Relaxed surfaces of Cd2Hf3S8 (P4332)

Miller indices refer to the conventional cell with roughly a = 10.7 Å. A slab's termination, or an adsorbate's site, needn't be the most stable one. Unless it was free, the lattice is the bulk crystal's, which may come from another functional.

A (100) slab (8 Cd, 12 Hf and 32 S atoms), relaxed in r2SCAN+rVV10 with the first 24 atoms held:
52
Lattice="10.7164 0 0 0 10.7164 0 0 0 25.726" pbc="T T F"
S 6.826 1.467 11.396
S 1.49 6.682 11.366
S 4.035 9.219 11.373
Hf 9.442 1.34 11.459
S 9.219 3.868 11.54
Hf 6.763 4.084 11.523
S 6.547 6.54 11.507
Hf 4.019 6.763 11.588
S 1.182 1.356 11.674
S 4.147 4.147 11.651
S 9.361 9.527 11.681
Cd 5.363 0.005 12.858
Cd 0.005 5.353 12.868
S 4.003 6.547 14.045
S 9.505 1.212 14.075
S 6.54 4.003 14.052
Hf 9.377 9.312 14.138
Hf 1.405 1.275 14.203
S 3.861 1.49 14.186
S 1.189 9.535 14.219
S 1.467 3.891 14.331
Hf 4.084 4.019 14.268
S 9.393 6.855 14.353
S 6.848 9.393 14.36
S 1.989 9.012 7.828
S 1.369 4.373 8.354
S 6.535 9.559 8.376
S 9.803 7.348 8.532
Cd 10.448 9.759 8.683
S 4.127 1.127 8.922
Hf 1.472 6.645 8.949
S 9.211 1.183 8.953
Hf 6.611 1.39 9.023
S 6.603 3.762 9.014
S 4.036 6.784 9.048
Hf 4.158 9.333 8.973
Cd 2.514 2.918 9.983
Cd 7.893 8.017 10.009
Cd 7.872 2.441 15.744
Cd 2.534 8.058 15.717
S 1.244 1.596 16.712
Hf 1.253 3.969 16.703
S 9.395 9.291 16.678
S 3.852 4.175 16.773
S 9.486 4.232 16.804
Hf 9.516 6.742 16.753
Hf 6.83 9.43 16.777
Cd 5.09 6.315 17.043
S 4.445 8.727 17.194
S 1.177 6.516 17.35
S 6.727 0.985 17.372
S 7.347 7.062 17.898

A (100) slab (8 Cd, 12 Hf and 32 S atoms), relaxed in r2SCAN+rVV10 with the first 27 atoms held:
52
Lattice="10.7164 0 0 0 10.7164 0 0 0 25.726" pbc="T T F"
S 1.989 9.012 6.578
S 1.369 4.373 7.104
S 6.535 9.559 7.126
S 9.803 7.348 7.282
Cd 10.448 9.759 7.433
S 4.127 1.127 7.672
S 9.211 1.183 7.703
Hf 1.472 6.645 7.699
Hf 4.158 9.333 7.723
Hf 6.611 1.39 7.773
S 6.603 3.762 7.764
S 4.036 6.784 7.798
Cd 2.514 2.918 8.733
Cd 7.893 8.017 8.759
S 6.826 1.467 10.146
S 1.49 6.682 10.116
S 4.035 9.219 10.123
Hf 9.442 1.34 10.209
S 9.219 3.868 10.29
Hf 6.763 4.084 10.273
S 6.547 6.54 10.257
Hf 4.019 6.763 10.338
S 1.182 1.356 10.424
S 4.147 4.147 10.401
S 9.361 9.527 10.431
Cd 5.363 0.005 11.608
Cd 0.005 5.353 11.618
S 9.473 1.238 12.819
S 1.527 3.852 12.848
S 6.616 3.856 12.848
S 3.935 6.54 12.832
S 9.21 6.847 12.886
Hf 9.42 9.387 12.896
S 1.248 9.48 12.854
Hf 1.395 1.218 13.002
S 3.874 1.469 12.975
Hf 4.199 3.99 12.97
S 6.861 9.331 13.043
Cd 2.522 8.095 14.476
Cd 7.892 2.342 14.597
Hf 1.275 4.008 15.235
Hf 9.455 6.683 15.283
S 1.228 1.629 15.43
S 9.498 4.196 15.434
S 9.413 9.236 15.393
S 3.833 4.146 15.469
Hf 6.82 9.365 15.462
Cd 5.057 6.304 15.644
S 1.116 6.498 15.935
S 4.439 8.72 15.945
S 6.745 0.888 16.185
S 7.331 6.985 16.495

A (100) slab with CO added as an adsorbate (1 C, 8 Cd, 12 Hf, 1 O and 32 S atoms), relaxed in r2SCAN+rVV10 with the first 27 atoms held:
54
Lattice="10.7164 0 0 0 10.7164 0 0 0 25.726" pbc="T T F"
S 1.989 9.012 6.578
S 1.369 4.373 7.104
S 6.535 9.559 7.126
S 9.803 7.348 7.282
Cd 10.448 9.759 7.433
S 4.127 1.127 7.672
S 9.211 1.183 7.703
Hf 1.472 6.645 7.699
Hf 4.158 9.333 7.723
Hf 6.611 1.39 7.773
S 6.603 3.762 7.764
S 4.036 6.784 7.798
Cd 2.514 2.918 8.733
Cd 7.893 8.017 8.759
S 6.826 1.467 10.146
S 1.49 6.682 10.116
S 4.035 9.219 10.123
Hf 9.442 1.34 10.209
S 9.219 3.868 10.29
Hf 6.763 4.084 10.273
S 6.547 6.54 10.257
Hf 4.019 6.763 10.338
S 1.182 1.356 10.424
S 4.147 4.147 10.401
S 9.361 9.527 10.431
Cd 5.363 0.005 11.608
Cd 0.005 5.353 11.618
S 9.464 1.246 12.82
S 6.598 3.856 12.848
S 3.937 6.546 12.835
S 1.244 9.5 12.84
S 1.527 3.864 12.87
S 9.201 6.85 12.883
Hf 9.425 9.399 12.892
Hf 1.394 1.251 12.998
S 3.873 1.463 12.99
Hf 4.165 3.988 12.981
S 6.86 9.337 13.046
Cd 2.532 8.13 14.451
Cd 7.863 2.348 14.58
Hf 1.24 3.998 15.32
Hf 9.443 6.697 15.274
S 1.198 1.59 15.431
S 9.411 9.242 15.393
S 3.85 4.146 15.48
S 9.477 4.198 15.484
Hf 6.817 9.374 15.463
Cd 5.051 6.318 15.61
S 1.109 6.527 15.902
S 4.434 8.731 15.947
S 6.758 0.894 16.202
S 7.32 6.993 16.491
C 1.506 3.742 17.689
O 1.66 3.566 18.788

A (100) slab with CO added as an adsorbate (1 C, 8 Cd, 12 Hf, 1 O and 32 S atoms), relaxed in r2SCAN+rVV10 with the first 27 atoms held:
54
Lattice="10.7164 0 0 0 10.7164 0 0 0 25.726" pbc="T T F"
S 1.989 9.012 6.578
S 1.369 4.373 7.104
S 6.535 9.559 7.126
S 9.803 7.348 7.282
Cd 10.448 9.759 7.433
S 4.127 1.127 7.672
S 9.211 1.183 7.703
Hf 1.472 6.645 7.699
Hf 4.158 9.333 7.723
Hf 6.611 1.39 7.773
S 6.603 3.762 7.764
S 4.036 6.784 7.798
Cd 2.514 2.918 8.733
Cd 7.893 8.017 8.759
S 6.826 1.467 10.146
S 1.49 6.682 10.116
S 4.035 9.219 10.123
Hf 9.442 1.34 10.209
S 9.219 3.868 10.29
Hf 6.763 4.084 10.273
S 6.547 6.54 10.257
Hf 4.019 6.763 10.338
S 1.182 1.356 10.424
S 4.147 4.147 10.401
S 9.361 9.527 10.431
Cd 5.363 0.005 11.608
Cd 0.005 5.353 11.618
S 9.477 1.237 12.819
S 1.529 3.854 12.849
S 6.621 3.856 12.846
S 3.94 6.541 12.82
S 9.221 6.844 12.907
Hf 9.425 9.385 12.896
S 1.252 9.479 12.867
Hf 1.403 1.216 12.999
S 3.878 1.478 12.975
Hf 4.206 4.01 12.97
S 6.865 9.331 13.043
Cd 2.548 8.056 14.45
Cd 7.897 2.346 14.59
Hf 1.271 4.003 15.232
Hf 9.459 6.69 15.305
S 1.223 1.628 15.431
S 9.416 9.242 15.395
S 3.824 4.153 15.47
S 9.494 4.203 15.458
Hf 6.821 9.367 15.461
S 4.429 8.76 15.94
Cd 4.985 6.297 15.964
S 1.125 6.498 15.954
S 6.761 0.89 16.189
S 7.344 7.015 16.539
C 4.131 6.411 18.468
O 3.714 6.813 19.431
